Relaxed structures from a DFT study of an As dangling bond (backed by one Al, one Ga and one In) near the interface of Al2O3 on As-terminated In0.5Ga0.5As(001)

They can include metastable forms and reference structures, such as a clean host or a free molecule. Learned potentials proposed many of the starting structures, and made any amorphous part.

A reaction's end (Al58As56Ga24H5In24O81, charge +1), relaxed in r2SCAN:
248
Lattice="11.849 0 0 0 11.7451 0 -0.5169 -0.4714 31.2563" pbc="T T T"
As 3.623 3.749 0.122
As 2.013 1.79 0.329
As 7.906 2.022 0.268
As 8.143 7.727 0.259
As 10.668 4.838 0.377
As 0.742 6.461 0.457
As 9.629 9.675 0.624
As 3.573 9.539 0.655
In 5.863 8.711 1.571
In 5.72 2.933 1.729
In 11.749 2.875 1.729
Ga 2.989 11.657 1.729
Ga 8.497 11.718 1.709
Ga 2.668 5.466 1.822
In 11.768 8.591 1.849
Ga 9.047 5.956 1.859
As 4.212 7.082 3.032
As 10.119 1.297 3.085
As 7.429 4.43 3.087
As 7.312 10.149 3.24
As 1.457 10.236 3.177
As 4.311 1.323 3.261
As 1.439 4.126 3.426
As 10.21 7.296 3.502
Ga 8.749 2.834 4.544
Ga 2.856 8.632 4.537
In 5.76 5.735 4.671
In 11.663 11.598 4.691
Ga 2.898 2.721 4.78
Ga 8.723 8.741 4.78
In 5.805 11.591 4.806
In 11.75 5.697 4.861
As 7.438 1.386 6.123
As 1.533 7.248 6.148
As 4.15 10.08 6.131
As 1.459 1.278 6.171
As 4.234 4.238 6.188
As 10.056 4.217 6.162
As 7.331 7.227 6.157
As 10.099 10.178 6.217
Ga 8.752 -0.081 7.642
In 11.709 2.777 7.628
Ga 2.849 5.736 7.609
Ga 8.701 5.742 7.611
In -0.123 8.667 7.642
Ga 2.808 11.548 7.636
In 5.823 2.78 7.668
In 5.759 8.679 7.669
As 4.191 1.289 9.088
As 10.117 1.334 9.112
As 1.451 4.29 9.058
As 7.371 4.296 9.124
As 4.175 7.174 9.102
As 10.084 7.197 9.077
As 1.456 10.124 9.134
As 7.375 10.187 9.084
Ga 2.817 2.804 10.518
Ga 8.759 2.821 10.548
In -0.147 -0.137 10.589
In 5.795 -0.136 10.619
In 5.738 5.728 10.613
In 11.659 5.703 10.557
Ga 2.809 8.614 10.574
Ga 8.73 8.706 10.556
As 1.429 1.396 11.999
As 7.396 1.408 12.033
As 1.392 7.167 12.019
As 7.342 7.234 12.015
As 4.216 10.052 12.008
As 4.147 4.229 12.065
As 10.109 4.213 12.064
As 10.105 10.157 12.052
Ga 2.823 -0.153 13.314
Ga 8.687 5.718 13.417
Ga 8.788 -0.021 13.491
Ga 2.696 5.664 13.495
In -0.163 8.651 13.527
In -0.135 2.791 13.617
In 5.816 2.837 13.573
In 5.784 8.637 13.615
As 4.156 1.248 14.804
As 1.449 10.259 14.823
As 4.031 7.11 14.942
As 9.993 7.142 14.889
As 7.442 10.273 14.9
As 7.335 4.426 15.059
As 10.149 1.341 15.15
As 1.41 4.25 15.158
Ga 8.808 8.785 16.331
Ga 2.865 8.857 16.276
In 5.647 -0.204 16.371
Ga 2.792 2.517 16.425
Ga 8.715 2.937 16.466
In 11.542 5.784 16.504
In -0.074 -0.233 16.629
In 5.537 5.717 16.596
As 0.777 7.975 17.51
As 6.6 7.978 17.513
H 8.435 0.334 17.736
As 2.131 0.584 17.807
As 7.329 1.371 17.754
As 4.56 3.509 17.783
As 10.664 9.465 17.947
As 4.683 9.607 17.866
As 9.974 4.517 18.246
H 1.116 7.697 18.961
Al 2.982 3.979 19.433
O 9.584 -0.247 19.742
O 1.377 4.679 19.743
O 6.862 5.906 19.824
Al -0.189 3.747 19.858
Al 6.902 7.856 19.909
O -0.019 1.959 19.971
Al 8.617 5.723 19.977
Al 1.561 1.059 20.098
Al 7.45 1.755 20.177
O 6.919 9.625 20.193
O 4.495 0.384 20.3
O 8.753 7.498 20.411
Al 10.382 1.048 20.494
O 9.118 2.337 20.517
Al 8.305 10.681 20.527
O 3.791 5.186 20.558
Al 5.592 10.836 20.59
Al 4.497 2.003 20.723
O 2.72 2.529 20.676
O 6.099 2.827 20.691
O 7.096 0.183 20.935
Al 5.454 5.76 20.87
Al 2.092 5.869 21.031
O 5.428 7.526 21.073
O 1.139 -0.111 21.308
O 2.594 7.543 21.414
O 11.12 3.871 21.585
O 8.723 4.973 21.611
O 0.344 6.415 21.586
Al 9.825 8.266 21.665
O -0.334 8.918 21.873
O 9.103 9.891 21.897
Al 9.31 3.331 22.005
Al 4.117 8.327 21.991
O 4.694 10.048 21.985
O 10.484 0.733 22.275
Al 6.17 3.352 22.448
O 6.223 5.152 22.403
Al 1.04 7.855 22.417
Al 0.631 10.417 22.395
O 4.412 2.672 22.477
O 1.947 4.779 22.482
O 7.775 2.562 22.645
Al 0.146 5.015 22.614
Al 2.69 3.205 22.655
Al 7.909 5.924 22.924
O 9.293 7.174 22.994
O 1.883 9.391 23.077
Al 9.722 10.875 23.234
Al 11.392 1.855 23.318
O 1.223 2.432 23.268
Al 4.764 10.982 23.545
O 5.871 0.743 23.74
O 10.066 2.994 23.664
O 4.088 7.725 23.701
O 11.403 10.769 23.858
O 8.458 0.057 24.032
Al 7.435 1.505 24.027
O 3.507 0.514 24.067
O 1.218 7.245 24.107
O 7.096 7.112 24.201
O 6.105 3.153 24.306
O 11.391 5.175 24.298
O 6.101 10 24.339
Al 4.611 1.947 24.39
O 8.285 4.876 24.402
O 9.043 9.473 24.531
O 3.211 3.333 24.565
Al 8.811 7.748 24.616
Al 2.563 8.533 24.558
Al 5.404 7.209 24.747
O 3.723 9.971 24.833
Al 9.926 4.285 24.879
Al 7.677 10.463 24.936
O -0.051 1.458 25.016
Al 1.514 2.457 25.137
Al 6.665 4.612 25.125
O 5.13 5.504 25.226
Al 0.822 5.973 25.341
Al -0.146 -0.226 25.426
Al 2.988 -0.279 25.632
Al 3.619 4.651 25.741
O 7.839 1.668 25.85
O 2.515 5.951 25.931
O 9.563 7.02 25.972
Al 5.282 9.855 25.957
O 0.977 3.823 26.135
O 1.315 10.825 26.07
O 2.443 1.354 26.182
O 4.922 1.961 26.225
O 5.303 8.096 26.293
O 2.191 8.48 26.322
O 9.825 3.458 26.438
O 10.317 0.075 26.524
Al 9.474 1.674 26.612
O 7.068 10.271 26.572
Al 6.503 2.333 26.813
O 6.743 4.1 26.79
O 4.387 11.136 26.828
O 0.311 6.674 26.935
Al 10.61 7.559 27.236
O 11.148 9.272 27.325
Al 3.482 2.064 27.435
O 3.542 3.874 27.375
Al 2.159 7.02 27.439
Al 1.13 9.568 27.383
Al 1.046 3.692 27.892
Al 5.194 7.621 28.023
Al 10.571 10.846 28.032
O 3.807 6.54 28.236
Al 7.632 10.056 28.243
Al 9.634 3.732 28.285
O 9.277 1.967 28.373
O 1.777 2.152 28.44
Al 6.684 4.82 28.408
O 6.55 6.567 28.435
O 8.311 8.496 28.404
O 6.779 2.138 28.524
O 11.31 4.135 28.615
O 0.339 11.19 28.609
Al 4.706 11.246 28.58
O 1.696 5.238 28.704
O 1.771 8.442 28.683
O 4.692 9.172 28.747
O 8.982 11.152 28.728
O 4.359 1.346 28.842
O 8.41 4.917 28.781
O 10.306 6.774 28.822
Al 3.561 4.873 28.903
O 6.488 11.242 28.959
Al 8.392 6.871 29.066
O 2.914 11.026 29.071
Al 7.901 0.853 29.213
Al 1.591 0.533 29.252
O 5.288 4.179 29.333
Al -0.104 5.748 29.303
Al 3.068 9.296 29.568
Al 5.473 2.382 29.784
H 9.491 9.412 30.436
H 4.434 5.933 30.926
H 3.865 6.424 30.919

A reaction's end (Al58As56Ga24H5In24O81, charge +1), relaxed in r2SCAN:
248
Lattice="11.849 0 0 0 11.7451 0 -0.5169 -0.4714 31.2563" pbc="T T T"
As 0.86 0.735 0.234
As 4.144 4.739 0.223
As 8.171 7.776 0.241
As 7.965 1.812 0.253
As 10.661 4.84 0.39
H 5.168 5.855 0.421
As 0.675 6.507 0.488
As 3.459 9.379 0.696
As 9.697 9.693 0.661
In 11.805 2.78 1.601
In 5.824 8.732 1.552
Ga 2.629 11.519 1.613
In 5.776 3.037 1.71
Ga 8.659 11.68 1.83
Ga 2.626 5.74 1.924
Ga 9.056 5.966 1.862
In 11.761 8.609 1.925
As 4.152 1.335 2.981
As 7.459 4.454 3.139
As 10.136 1.393 3.176
As 4.211 7.209 3.185
As 7.278 10.171 3.226
As 1.44 4.13 3.312
As 1.429 10.167 3.336
As 10.17 7.302 3.53
In 5.68 -0.058 4.644
Ga 8.728 2.837 4.624
Ga 2.891 2.741 4.682
In 5.746 5.74 4.708
Ga 2.848 8.666 4.698
In 11.633 11.638 4.737
In 11.745 5.657 4.807
Ga 8.677 8.759 4.792
As 7.339 1.376 6.096
As 1.475 1.32 6.153
As 4.202 4.219 6.171
As 10.054 4.243 6.19
As 1.485 7.206 6.177
As 7.315 7.241 6.183
As 4.165 10.174 6.158
As 10.061 10.188 6.227
Ga 8.689 -0.076 7.624
In 11.711 2.79 7.629
Ga 2.821 5.717 7.615
Ga 8.697 5.764 7.63
In 11.693 8.667 7.643
In 5.786 2.785 7.673
In 5.747 8.718 7.671
Ga 2.798 11.603 7.652
As 4.17 1.318 9.125
As 10.082 1.343 9.081
As 1.437 4.289 9.086
As 7.348 4.306 9.116
As 4.153 7.19 9.08
As 10.064 7.216 9.104
As 1.434 10.143 9.113
As 7.356 10.2 9.109
Ga 8.742 2.832 10.536
In 5.773 -0.122 10.635
In 11.671 -0.125 10.566
Ga 2.798 2.819 10.551
In 5.718 5.749 10.598
In 11.642 5.715 10.567
Ga 2.787 8.63 10.556
Ga 8.712 8.722 10.577
As 1.398 1.396 12.002
As 7.385 1.423 12.035
As 1.379 7.186 12.017
As 7.319 7.242 12.021
As 4.192 10.057 12.008
As 10.088 4.22 12.063
As 4.137 4.256 12.074
As 10.094 10.176 12.06
Ga 2.799 -0.149 13.314
Ga 8.667 5.726 13.417
Ga 8.774 -0.007 13.494
Ga 2.682 5.688 13.497
In -0.173 8.666 13.527
In -0.157 2.799 13.616
In 5.806 2.854 13.571
In 5.761 8.648 13.616
As 4.143 1.258 14.793
As 1.438 10.265 14.837
As 9.978 7.154 14.884
As 7.425 10.284 14.898
As 4.011 7.129 14.954
As 1.394 4.263 15.148
As 7.321 4.437 15.067
As 10.134 1.351 15.157
Ga 8.795 8.797 16.326
Ga 2.851 8.87 16.3
In 5.633 -0.19 16.368
Ga 2.785 2.539 16.409
Ga 8.701 2.943 16.466
In 11.534 5.799 16.492
In -0.087 -0.221 16.631
In 5.515 5.724 16.596
As 0.758 7.986 17.523
As 6.59 7.981 17.509
H 8.423 0.342 17.752
As 2.127 0.602 17.791
As 7.314 1.379 17.759
As 4.556 3.509 17.774
As 10.645 9.477 17.948
As 4.688 9.621 17.883
As 9.977 4.521 18.236
H 1.084 7.693 18.974
Al 2.985 3.927 19.449
O 9.597 -0.242 19.774
Al -0.186 3.743 19.837
O 1.39 4.65 19.756
O 6.87 5.884 19.81
Al 6.911 7.84 19.897
O -0.034 1.959 19.95
Al 8.625 5.713 19.966
Al 1.539 1.051 20.077
Al 7.42 1.755 20.18
O 6.935 9.607 20.19
O 4.469 0.346 20.344
O 8.759 7.488 20.399
Al 10.371 1.075 20.511
O 9.089 2.348 20.51
Al 8.306 10.677 20.524
O 3.8 5.14 20.571
Al 5.589 10.803 20.568
O 2.695 2.48 20.709
O 6.052 2.796 20.72
Al 4.46 1.955 20.796
O 7.085 0.17 20.924
Al 5.458 5.731 20.85
Al 2.129 5.815 21.056
O 5.447 7.5 21.065
O 1.093 -0.115 21.28
O 2.636 7.499 21.422
O 11.116 3.857 21.567
O 8.714 4.982 21.609
O 0.393 6.392 21.582
Al 9.825 8.256 21.655
O -0.325 8.893 21.866
O 9.109 9.883 21.896
Al 9.298 3.342 21.997
Al 4.154 8.298 22.002
O 4.737 10.018 21.997
O 10.444 0.808 22.307
O 6.197 5.137 22.398
Al 1.079 7.853 22.381
Al 0.636 10.406 22.371
O 4.383 2.645 22.529
Al 6.137 3.338 22.47
O 1.931 4.683 22.505
O 7.764 2.579 22.646
Al 0.148 4.991 22.582
Al 2.659 3.116 22.769
Al 7.859 5.932 22.903
O 9.281 7.167 22.981
O 1.906 9.396 23.037
Al 9.716 10.893 23.204
Al 11.317 1.881 23.421
O 1.199 2.31 23.459
Al 4.811 10.982 23.539
O 10.052 3.093 23.673
O 4.105 7.687 23.71
O 5.901 0.749 23.774
O 11.4 10.812 23.81
O 8.461 0.044 24.015
Al 7.48 1.512 24.02
O 3.537 0.518 24.106
O 1.27 7.274 24.077
O 7.073 7.14 24.166
O 6.087 3.139 24.329
O -0.391 5.194 24.27
O 8.237 4.905 24.384
O 6.16 10.029 24.364
Al 4.648 1.921 24.482
Al 2.587 8.547 24.543
Al 8.783 7.74 24.595
O 9.049 9.458 24.58
O 3.227 3.271 24.671
Al 9.916 4.458 24.842
Al 5.405 7.167 24.768
O 3.757 9.958 24.77
Al 7.723 10.495 25.009
O -0.322 1.491 25.208
Al 6.686 4.543 25.174
Al 1.525 2.405 25.291
O 5.175 5.47 25.343
Al 0.878 6.011 25.265
Al -0.225 -0.305 25.438
Al 2.97 -0.324 25.609
O 8.026 1.766 25.772
Al 3.651 4.579 25.855
O 2.531 5.876 25.912
O 9.557 6.905 25.901
Al 5.296 9.857 25.922
O 1.302 10.765 25.927
O 2.466 1.282 26.298
O 5.021 1.894 26.332
O 1.002 3.714 26.287
O 5.327 8.116 26.28
O 2.237 8.458 26.327
Al 9.784 1.755 26.391
O 9.904 3.63 26.369
O 10.173 -0.073 26.458
O 7.04 10.399 26.643
Al 6.668 2.205 26.841
O 6.837 3.996 26.835
O 0.325 6.628 26.834
O 4.299 11.02 26.822
Al 10.65 7.491 27.122
O 11.129 9.198 27.145
Al 1.103 9.557 27.342
Al 2.148 6.955 27.417
O 3.578 3.794 27.507
Al 3.552 1.954 27.591
Al 10.47 10.693 27.932
Al 1.131 3.661 28.028
Al 5.173 7.615 27.989
Al 9.798 3.902 28.148
O 9.694 2.098 28.237
O 3.848 6.491 28.17
Al 6.855 4.982 28.282
O 6.667 6.712 28.314
Al 7.585 10.181 28.331
O 0.276 11.102 28.349
O 7.096 1.667 28.447
O 8.42 8.675 28.42
O 1.832 2.088 28.628
O 1.59 8.291 28.65
Al 4.414 10.891 28.56
O -0.441 4.229 28.686
O 8.537 5.016 28.706
O 1.742 5.302 28.702
O 10.377 6.854 28.773
O 4.431 9.027 28.751
O 8.99 11.247 28.784
O 4.415 1.041 28.903
Al 3.598 4.915 28.978
Al 8.492 7.034 29.07
O 2.674 10.84 29.061
O 6.156 10.913 29.14
O 5.493 4.375 29.228
Al 1.386 0.413 29.311
Al 8.635 1.18 29.303
Al -0.018 5.858 29.325
Al 6.006 0.886 29.636
Al 2.823 9.104 29.634
H 5.647 4.178 30.163
H 9.58 9.505 30.496

A reaction's end (Al58As56Ga24H5In24O81, charge +1), relaxed in r2SCAN:
248
Lattice="11.849 0 0 0 11.7451 0 -0.5169 -0.4714 31.2563" pbc="T T T"
As 7.957 2.067 0.241
As 0.648 6.521 0.231
As 8.348 7.837 0.213
As 0.925 0.65 0.303
As 10.671 4.819 0.315
As 9.793 9.821 0.62
As 3.799 9.521 0.929
In 0.063 2.821 1.534
In 5.569 3.145 1.482
Ga 2.602 5.647 1.507
In 6.26 8.906 1.459
Ga 8.619 0.117 1.727
Ga 9.122 5.96 1.829
In 11.81 8.571 1.794
Ga 2.614 11.632 1.862
As 3.926 7.562 2.581
As 7.39 4.473 2.936
As 4.204 1.427 3.033
As 10.135 1.53 3.082
As 1.499 4.26 3.222
As 1.319 10.186 3.339
As 7.427 10.319 3.276
As 10.219 7.345 3.471
Ga 8.7 2.933 4.541
In 5.701 0.001 4.648
Ga 2.892 2.846 4.612
In 5.935 5.82 4.626
Ga 2.786 8.727 4.61
In 11.58 0.037 4.682
In -0.071 5.7 4.748
Ga 8.801 8.846 4.764
As 4.216 4.407 6.033
As 1.484 1.415 6.087
As 7.361 1.463 6.058
As 10.049 4.311 6.12
As 1.504 7.258 6.129
As 7.363 7.376 6.138
As 4.158 10.198 6.083
As 10.114 10.288 6.226
Ga 2.805 -0.075 7.576
Ga 8.702 0.008 7.605
In 5.799 2.925 7.577
In 11.706 2.857 7.579
Ga 2.846 5.813 7.586
Ga 8.722 5.826 7.589
In -0.105 8.746 7.613
In 5.741 8.798 7.641
As 4.186 1.417 9.024
As 1.453 4.356 9.026
As 10.102 1.413 9.059
As 7.365 4.383 9.078
As 4.18 7.257 9.064
As 10.088 7.292 9.051
As 1.469 10.223 9.083
As 7.365 10.27 9.07
In -0.161 -0.066 10.546
Ga 2.809 2.878 10.5
Ga 8.752 2.894 10.511
In 11.66 5.778 10.524
Ga 2.809 8.701 10.536
Ga 8.727 8.782 10.542
In 5.778 -0.027 10.573
In 5.736 5.806 10.586
As 1.421 1.456 11.97
As 7.396 1.478 12.006
As 4.151 4.296 12.041
As 10.109 4.28 12.026
As 1.397 7.242 11.982
As 7.347 7.296 11.996
As 4.22 10.136 11.965
As 10.11 10.223 12.032
Ga 2.817 -0.094 13.291
Ga 8.687 5.769 13.404
Ga 8.782 0.034 13.473
Ga 2.694 5.73 13.467
In -0.165 8.702 13.512
In -0.144 2.85 13.591
In 5.815 2.895 13.56
In 5.781 8.71 13.581
As 4.159 1.293 14.787
As 1.459 10.303 14.803
As 4.037 7.172 14.906
As 9.999 7.182 14.882
As 7.44 10.322 14.888
As 10.149 1.39 15.128
As 1.409 4.304 15.128
As 7.344 4.47 15.052
Ga 8.804 8.823 16.322
Ga 2.873 8.9 16.265
In 5.641 -0.164 16.37
Ga 2.799 2.574 16.405
Ga 8.717 2.967 16.469
In 11.541 5.813 16.506
In -0.069 -0.192 16.602
In 5.524 5.764 16.567
As 0.783 8.011 17.492
As 6.608 7.994 17.522
H 8.437 0.356 17.725
As 2.133 0.628 17.781
As 7.332 1.396 17.76
As 4.561 3.566 17.753
As 10.671 9.505 17.925
As 4.697 9.629 17.865
As 10.004 4.504 18.258
H 1.127 7.745 18.944
Al 3 3.931 19.459
O 9.573 -0.276 19.754
O 1.393 4.634 19.791
O 6.864 5.867 19.842
Al -0.174 3.712 19.895
Al 6.903 7.805 19.927
O -0.014 1.921 19.991
Al 8.623 5.676 19.988
Al 1.57 1.024 20.098
Al 7.449 1.717 20.197
O 6.918 9.569 20.229
O 4.472 0.303 20.346
O 8.769 7.451 20.399
Al 10.385 1.01 20.509
O 9.122 2.299 20.537
Al 8.304 10.633 20.535
O 3.804 5.124 20.6
Al 5.59 10.772 20.628
O 2.742 2.471 20.666
O 6.069 2.753 20.725
Al 4.479 1.911 20.803
O 7.091 0.135 20.938
Al 5.459 5.705 20.897
Al 2.11 5.799 21.089
O 5.431 7.47 21.114
O 1.149 -0.168 21.292
O 2.604 7.473 21.466
O 11.137 3.822 21.625
O 8.721 4.914 21.616
O 0.364 6.339 21.67
Al 9.834 8.205 21.666
O -0.315 8.848 21.866
O 9.119 9.833 21.891
Al 9.324 3.282 22.035
O 4.709 9.98 22.035
Al 4.121 8.261 22.053
O 10.494 0.688 22.289
O 6.22 5.079 22.428
Al 0.656 10.354 22.383
O 4.401 2.591 22.533
Al 6.163 3.279 22.481
Al 1.049 7.802 22.459
O 1.982 4.725 22.552
O 7.781 2.506 22.66
Al 0.178 4.93 22.689
Al 2.708 3.159 22.773
Al 7.9 5.845 22.939
O 9.254 7.119 22.984
O 1.915 9.343 23.091
Al 9.739 10.818 23.219
Al 11.406 1.795 23.348
O 1.234 2.375 23.319
Al 4.781 10.909 23.595
O 10.089 2.946 23.698
O 5.889 0.675 23.762
O 4.075 7.655 23.765
O 11.406 10.672 23.835
O 8.465 -0.026 24.014
Al 7.465 1.432 24.029
O 3.528 0.428 24.145
O 1.166 7.274 24.188
O 6.103 3.082 24.337
O 7.071 7.009 24.253
O 8.287 4.799 24.407
O 11.432 5.109 24.381
O 6.112 9.932 24.389
Al 4.627 1.861 24.453
O 3.22 3.222 24.645
Al 8.793 7.673 24.614
Al 2.553 8.505 24.626
O 9.043 9.393 24.551
Al 5.379 7.124 24.82
Al 9.932 4.237 24.926
O 3.757 9.891 24.899
O -0.025 1.321 25.015
Al 7.695 10.403 24.953
Al 6.654 4.558 25.134
Al 1.525 2.311 25.224
O 5.091 5.418 25.305
Al -0.12 -0.365 25.415
Al 0.752 6.047 25.424
Al 3.006 -0.386 25.705
O 7.906 1.596 25.825
Al 3.57 4.54 25.844
O 9.613 6.913 25.912
O 2.432 5.824 25.981
Al 5.308 9.787 26.02
O 1.348 10.636 25.984
O 2.455 1.212 26.291
O 4.948 1.835 26.275
O 0.994 3.587 26.276
O 5.333 8.031 26.366
O 2.233 8.331 26.409
O 10.363 -0.007 26.533
O 9.847 3.395 26.47
Al 9.534 1.608 26.622
O 7.093 10.244 26.6
Al 6.554 2.235 26.782
O 6.797 4.005 26.777
O 4.35 10.964 26.982
O 0.233 6.608 27.096
Al 10.422 7.598 27.283
O 11.167 9.208 27.311
Al 1.157 9.453 27.419
Al 3.509 1.923 27.544
O 3.535 3.74 27.47
Al 2.213 6.856 27.545
Al 1.137 3.539 28.013
Al 10.679 10.791 28.038
Al 5.219 7.52 28.085
O 8.501 8.388 28.2
Al 7.733 9.954 28.229
Al 9.707 3.645 28.33
O 3.887 6.396 28.275
O 6.883 1.905 28.446
O 9.388 1.868 28.399
Al 6.763 4.761 28.369
O 6.63 6.517 28.45
O 0.533 11.015 28.468
O 1.847 1.982 28.621
O 11.374 4.066 28.644
O 1.733 5.219 28.644
O 9.073 11.049 28.736
Al 4.759 11.098 28.734
O 8.463 4.835 28.771
O 10.256 6.708 28.818
O 1.808 8.326 28.771
O 4.448 1.211 28.916
O 4.709 8.996 28.926
Al 3.655 4.75 29.041
Al -0.044 5.788 28.984
Al 8.432 6.801 29.045
O 6.562 11.027 29.063
Al 8.025 0.745 29.238
O 5.453 4.014 29.254
O 3.036 10.884 29.443
Al 1.608 0.359 29.45
Al 5.642 2.265 29.717
Al 3.088 9.101 29.715
H 9.688 9.536 30.443
H 5.278 6.428 30.874
H 4.751 5.934 31.089
As 3.088 3.599 31.201

A reaction's end (Al58As56Ga24H5In24O81, charge +1), relaxed in r2SCAN:
248
Lattice="11.849 0 0 0 11.7451 0 -0.5169 -0.4714 31.2563" pbc="T T T"
As 3.68 3.779 0.087
As 8.173 7.767 0.213
As 4.406 10.545 0.241
As 7.772 1.597 0.304
As 10.683 4.835 0.333
As 0.758 6.432 0.339
As 2.068 1.848 0.353
As 9.719 9.648 0.617
In 5.896 8.774 1.527
In 5.785 3.05 1.607
In 11.802 2.914 1.717
Ga 2.677 5.434 1.715
Ga 3.053 0.064 1.809
Ga 9.101 5.994 1.813
In 0.002 8.535 1.782
Ga 8.65 11.583 1.823
As 4.193 7.161 2.894
As 7.502 4.462 3.032
As 10.196 1.321 3.09
As 1.562 10.228 3.064
As 4.429 1.458 3.272
As 7.337 10.126 3.286
As 1.482 4.18 3.415
As 10.266 7.328 3.469
Ga 8.801 2.864 4.532
In 5.808 5.823 4.547
Ga 2.919 8.678 4.505
In -0.067 11.615 4.628
Ga 2.971 2.795 4.764
In -0.054 5.737 4.847
Ga 8.787 8.758 4.784
In 5.851 11.651 4.797
As 1.537 1.311 6.134
As 7.498 1.425 6.114
As 10.108 4.247 6.147
As 4.307 4.339 6.134
As 7.377 7.24 6.125
As 1.589 7.294 6.119
As 4.205 10.116 6.108
As 10.189 10.219 6.172
Ga 8.829 -0.051 7.613
In -0.082 2.793 7.597
In 5.869 2.845 7.625
Ga 2.907 5.788 7.585
Ga 8.742 5.759 7.595
In -0.066 8.704 7.626
In 5.815 8.705 7.641
Ga 2.863 11.584 7.619
As 1.507 4.319 9.023
As 10.132 7.226 9.049
As 7.438 10.214 9.05
As 4.248 1.337 9.055
As 10.175 1.363 9.097
As 7.417 4.324 9.116
As 4.229 7.213 9.09
As 1.509 10.16 9.12
Ga 2.864 2.835 10.5
Ga 8.806 2.843 10.537
In -0.143 5.725 10.529
Ga 8.78 8.73 10.538
In -0.099 -0.112 10.583
In 5.849 -0.104 10.582
In 5.781 5.756 10.604
Ga 2.858 8.648 10.563
As 1.476 1.425 11.988
As 7.441 1.427 12.021
As 10.155 4.24 12.047
As 1.435 7.191 11.999
As 7.391 7.26 12.003
As 4.27 10.088 11.987
As 10.152 10.176 12.044
As 4.189 4.255 12.057
Ga 2.868 -0.13 13.302
Ga 8.727 5.737 13.412
Ga 8.827 -0.007 13.486
Ga 2.731 5.69 13.488
In -0.122 8.663 13.523
In -0.099 2.813 13.607
In 5.853 2.851 13.565
In 5.826 8.662 13.6
As 4.191 1.264 14.804
As 1.495 10.276 14.815
As 4.07 7.139 14.93
As 10.034 7.153 14.894
As 7.482 10.285 14.899
As 10.183 1.361 15.143
As 7.369 4.444 15.053
As 1.443 4.27 15.153
Ga 8.845 8.796 16.337
Ga 2.898 8.871 16.281
In 5.685 -0.191 16.366
Ga 2.825 2.538 16.424
Ga 8.743 2.952 16.466
In 11.571 5.787 16.519
In -0.038 -0.218 16.616
In 5.556 5.729 16.588
As 0.813 7.985 17.511
As 6.638 7.972 17.524
H 8.459 0.353 17.749
As 2.156 0.604 17.811
As 7.35 1.389 17.751
As 4.58 3.53 17.784
As 10.704 9.482 17.946
As 4.733 9.618 17.874
As 9.997 4.506 18.262
H 1.161 7.718 18.962
Al 2.995 3.919 19.462
O 9.572 -0.286 19.762
O 1.389 4.622 19.772
O 6.877 5.856 19.842
Al -0.179 3.696 19.866
Al 6.911 7.805 19.925
O -0.024 1.906 19.983
Al 8.631 5.684 20.018
Al 1.563 1.012 20.119
Al 7.423 1.726 20.18
O 6.922 9.569 20.217
O 4.457 0.329 20.345
O 8.761 7.46 20.429
Al 10.37 1.011 20.513
O 9.094 2.294 20.539
Al 8.288 10.646 20.544
O 3.798 5.125 20.594
Al 5.563 10.767 20.554
O 2.721 2.473 20.711
O 6.072 2.781 20.732
Al 4.483 1.935 20.807
O 7.062 0.143 20.909
Al 5.463 5.701 20.884
Al 2.107 5.803 21.069
O 5.43 7.468 21.077
O 1.131 -0.165 21.324
O 2.598 7.482 21.446
O 11.11 3.82 21.587
O 0.358 6.358 21.606
O 8.722 4.945 21.662
Al 9.81 8.234 21.692
O -0.346 8.864 21.892
O 9.094 9.864 21.916
Al 9.298 3.289 22.019
Al 4.128 8.257 22.012
O 4.684 9.982 21.972
O 10.477 0.699 22.295
O 6.207 5.112 22.433
Al 1.033 7.804 22.438
Al 0.617 10.366 22.416
O 4.407 2.622 22.534
Al 6.145 3.318 22.5
O 1.939 4.702 22.522
Al 0.141 4.953 22.612
O 7.759 2.555 22.687
Al 2.686 3.135 22.739
Al 7.88 5.889 22.978
O 9.283 7.147 23.024
O 1.86 9.331 23.101
Al 9.701 10.859 23.249
O 1.214 2.349 23.348
Al 11.374 1.789 23.377
Al 4.759 10.937 23.516
O 10.06 2.955 23.676
O 4.091 7.625 23.718
O 5.876 0.7 23.789
O 11.382 10.736 23.879
O 8.452 0.068 24.039
O 3.506 0.46 24.081
Al 7.428 1.51 24.08
O 1.205 7.206 24.145
O 7.093 7.107 24.202
O 11.381 5.141 24.286
O 6.104 9.968 24.312
O 6.097 3.087 24.38
Al 4.617 1.866 24.487
O 8.255 4.851 24.475
O 3.232 3.239 24.634
Al 8.787 7.768 24.622
Al 2.569 8.451 24.576
O 9.012 9.492 24.551
Al 9.919 4.273 24.85
Al 5.413 7.119 24.765
O 3.706 9.901 24.76
Al 7.648 10.495 24.946
O -0.114 1.396 25.097
Al 1.499 2.374 25.211
Al 6.693 4.478 25.28
O 5.184 5.424 25.335
Al 0.809 5.895 25.338
Al -0.207 -0.318 25.487
Al 2.93 -0.376 25.599
Al 3.649 4.547 25.817
O 7.898 1.688 25.886
O 2.502 5.825 25.884
Al 5.259 9.817 25.897
O 9.586 7.12 25.989
O 1.276 10.725 26.081
O 2.439 1.25 26.22
O 0.96 3.753 26.165
O 4.961 1.788 26.336
O 5.319 8.082 26.264
O 9.864 3.515 26.419
O 2.277 8.368 26.39
O 10.242 0.023 26.563
Al 9.558 1.716 26.602
O 6.986 10.375 26.573
O 4.221 10.92 26.827
O 0.295 6.603 26.942
Al 6.54 2.168 26.951
O 6.767 3.946 26.953
Al 10.662 7.652 27.225
O 3.554 3.699 27.416
Al 2.198 6.826 27.431
Al 1.302 9.472 27.435
Al 3.479 1.878 27.537
O 11.278 9.348 27.459
Al 1.089 3.666 27.924
Al 5.135 7.535 27.95
O 3.865 6.363 28.055
Al 10.443 10.849 28.121
Al 9.715 3.929 28.218
O 6.635 6.694 28.332
Al 7.509 10.147 28.259
O 9.432 2.159 28.379
O 8.397 8.67 28.383
O 1.746 2.089 28.469
Al 6.685 4.92 28.476
O 6.84 1.607 28.573
O -0.473 4.268 28.589
O 1.791 5.215 28.649
Al 4.245 10.726 28.568
O 8.447 5.037 28.741
O 4.272 8.88 28.723
O 2.26 10.58 28.732
O 10.334 6.882 28.796
O 1.582 8.03 28.774
O 8.814 11.284 28.757
O 4.159 0.844 28.904
Al 3.687 4.768 28.895
O -0.217 -0.1 29.022
Al 8.429 7.001 28.983
O 6.036 10.79 29.031
Al 0.035 5.933 29.117
Al 1.342 0.532 29.299
Al 8.395 1.163 29.391
O 5.329 4.439 29.391
Al 5.76 0.688 29.695
Al 2.743 8.982 29.71
H 9.484 9.524 30.436
H 4.321 6.251 30.74
H 3.64 6.5 30.934
